Relaxed surfaces of Ba2ZnO3 (C2/c)

Miller indices refer to the conventional cell with roughly a = 5.8 Å, b = 11.4 Å, c = 12.6 Å, beta = 93.6°. A slab's termination, or an adsorbate's site, needn't be the most stable one. Unless it was free, the lattice is the bulk crystal's, which may come from another functional.

A (010) slab with F added as an adsorbate (16 Ba, 1 F, 24 O and 8 Zn atoms, net moment 0.5 μB), relaxed in r2SCAN with the first 33 atoms held:
49
Lattice="5.85 0 0 0.7233 12.5618 0 0 0 26.1514" pbc="T T F"
Ba 1.548 1.871 6.771
Ba 4.664 4.41 6.771
O 4.028 1.715 7.04
O 2.184 4.565 7.04
Ba 1.842 7.242 7.73
Ba 5.092 11.601 7.73
O 4.952 6.619 7.896
O 1.983 12.224 7.896
O 3.467 9.421 8.098
O 0.181 3.14 8.819
Zn 4.778 8.29 8.945
Zn 2.157 10.553 8.945
Zn 4.385 2.034 8.959
Zn 1.827 4.247 8.959
O 0.542 9.421 9.077
O 4.48 0.378 10.016
O 3.106 3.14 10.027
O 1.732 5.903 10.016
Ba 1.477 0.922 10.202
Ba 4.735 5.359 10.202
O 4.475 7.927 10.932
O 2.46 10.916 10.932
Ba 1.857 8.224 11.26
Ba 5.078 10.619 11.26
Ba 4.42 1.943 12.391
Ba 1.792 4.338 12.391
O 1.189 1.646 12.719
O 5.023 4.635 12.719
Ba 4.764 7.203 13.449
Ba 2.171 11.639 13.449
O 1.917 6.659 13.636
O 0.542 9.421 13.624
O 5.018 12.184 13.636
O 3.107 3.14 14.55
Zn 1.517 2 14.701
Zn 4.695 4.28 14.701
Zn 1.821 8.341 14.672
O 3.467 9.422 14.712
Zn 5.114 10.502 14.672
O 0.182 3.14 15.456
O 1.73 0.381 15.733
O 4.484 5.899 15.733
Ba 4.391 0.871 15.979
Ba 1.822 5.411 15.979
O 1.463 7.966 16.521
O 5.473 10.877 16.52
Ba 4.796 8.222 17.047
Ba 2.14 10.621 17.049
F 3.47 9.421 18.784

A (010) slab with F added as an adsorbate (16 Ba, 1 F, 24 O and 8 Zn atoms, net moment 1 μB), relaxed in HSE06+D4 with the first 33 atoms held:
49
Lattice="5.85 0 0 0.7233 12.5618 0 0 0 26.1514" pbc="T T F"
Ba 1.548 1.871 6.771
Ba 4.664 4.41 6.771
O 4.028 1.715 7.04
O 2.184 4.565 7.04
Ba 1.842 7.242 7.73
Ba 5.092 11.601 7.73
O 4.952 6.619 7.896
O 1.983 12.224 7.896
O 3.467 9.421 8.098
O 0.181 3.14 8.819
Zn 4.778 8.29 8.945
Zn 2.157 10.553 8.945
Zn 4.385 2.034 8.959
Zn 1.827 4.247 8.959
O 0.542 9.421 9.077
O 4.48 0.378 10.016
O 3.106 3.14 10.027
O 1.732 5.903 10.016
Ba 1.477 0.922 10.202
Ba 4.735 5.359 10.202
O 4.475 7.927 10.932
O 2.46 10.916 10.932
Ba 1.857 8.224 11.26
Ba 5.078 10.619 11.26
Ba 4.42 1.943 12.391
Ba 1.792 4.338 12.391
O 1.189 1.646 12.719
O 5.023 4.635 12.719
Ba 4.764 7.203 13.449
Ba 2.171 11.639 13.449
O 1.917 6.659 13.636
O 0.542 9.421 13.624
O 5.018 12.184 13.636
O 3.105 3.141 14.48
Zn 1.528 2.032 14.659
Zn 4.684 4.248 14.659
Zn 1.819 8.35 14.661
Zn 5.115 10.493 14.66
O 3.468 9.421 14.756
O 6.03 3.14 15.551
O 1.559 0.448 15.735
O 4.656 5.832 15.735
Ba 4.446 0.804 15.969
Ba 1.763 5.477 15.969
O 1.434 7.946 16.526
O 5.499 10.896 16.526
Ba 4.819 8.277 17.026
Ba 2.115 10.566 17.026
F 3.466 9.42 18.771

A (010) slab with F added as an adsorbate (16 Ba, 1 F, 24 O and 8 Zn atoms, net moment 1 μB), relaxed in HSE06+D4 with the first 33 atoms held:
49
Lattice="5.85 0 0 0.7233 12.5618 0 0 0 26.1514" pbc="T T F"
Ba 1.548 1.871 6.771
Ba 4.664 4.41 6.771
O 4.028 1.715 7.04
O 2.184 4.565 7.04
Ba 1.842 7.242 7.73
Ba 5.092 11.601 7.73
O 4.952 6.619 7.896
O 1.983 12.224 7.896
O 3.467 9.421 8.098
O 0.181 3.14 8.819
Zn 4.778 8.29 8.945
Zn 2.157 10.553 8.945
Zn 4.385 2.034 8.959
Zn 1.827 4.247 8.959
O 0.542 9.421 9.077
O 4.48 0.378 10.016
O 3.106 3.14 10.027
O 1.732 5.903 10.016
Ba 1.477 0.922 10.202
Ba 4.735 5.359 10.202
O 4.475 7.927 10.932
O 2.46 10.916 10.932
Ba 1.857 8.224 11.26
Ba 5.078 10.619 11.26
Ba 4.42 1.943 12.391
Ba 1.792 4.338 12.391
O 1.189 1.646 12.719
O 5.023 4.635 12.719
Ba 4.764 7.203 13.449
Ba 2.171 11.639 13.449
O 1.917 6.659 13.636
O 0.542 9.421 13.624
O 5.018 12.184 13.636
O 3.107 3.139 14.552
Zn 1.515 1.98 14.687
Zn 4.697 4.302 14.687
Zn 1.822 8.344 14.656
O 3.468 9.421 14.7
Zn 5.114 10.498 14.656
O 0.184 3.144 15.445
O 1.769 0.357 15.71
O 4.442 5.925 15.71
Ba 4.355 0.824 15.962
Ba 1.856 5.456 15.962
O 1.443 7.968 16.506
O 5.492 10.875 16.505
Ba 4.808 8.229 17.021
Ba 2.127 10.614 17.021
F 3.467 9.422 18.749

A (010) slab (16 Ba, 24 O and 8 Zn atoms), relaxed in HSE06+D4 with the first 33 atoms held:
48
Lattice="5.85 0 0 0.7233 12.5618 0 0 0 26.1514" pbc="T T F"
Ba 1.548 1.871 6.771
Ba 4.664 4.41 6.771
O 4.028 1.715 7.04
O 2.184 4.565 7.04
Ba 1.842 7.242 7.73
Ba 5.092 11.601 7.73
O 4.952 6.619 7.896
O 1.983 12.224 7.896
O 3.467 9.421 8.098
O 0.181 3.14 8.819
Zn 4.778 8.29 8.945
Zn 2.157 10.553 8.945
Zn 4.385 2.034 8.959
Zn 1.827 4.247 8.959
O 0.542 9.421 9.077
O 4.48 0.378 10.016
O 3.106 3.14 10.027
O 1.732 5.903 10.016
Ba 1.477 0.922 10.202
Ba 4.735 5.359 10.202
O 4.475 7.927 10.932
O 2.46 10.916 10.932
Ba 1.857 8.224 11.26
Ba 5.078 10.619 11.26
Ba 4.42 1.943 12.391
Ba 1.792 4.338 12.391
O 1.189 1.646 12.719
O 5.023 4.635 12.719
Ba 4.764 7.203 13.449
Ba 2.171 11.639 13.449
O 1.917 6.659 13.636
O 0.542 9.421 13.624
O 5.018 12.184 13.636
O 3.106 3.14 14.553
Zn 1.49 2.012 14.703
Zn 4.721 4.269 14.703
Zn 1.823 8.318 14.682
Zn 5.112 10.525 14.682
O 3.467 9.421 14.833
O 0.181 3.14 15.555
O 1.701 0.32 15.726
O 4.511 5.961 15.726
Ba 4.387 0.949 15.895
Ba 1.825 5.332 15.895
O 1.44 7.984 16.594
O 5.495 10.859 16.594
Ba 4.844 8.15 16.853
Ba 2.091 10.693 16.853
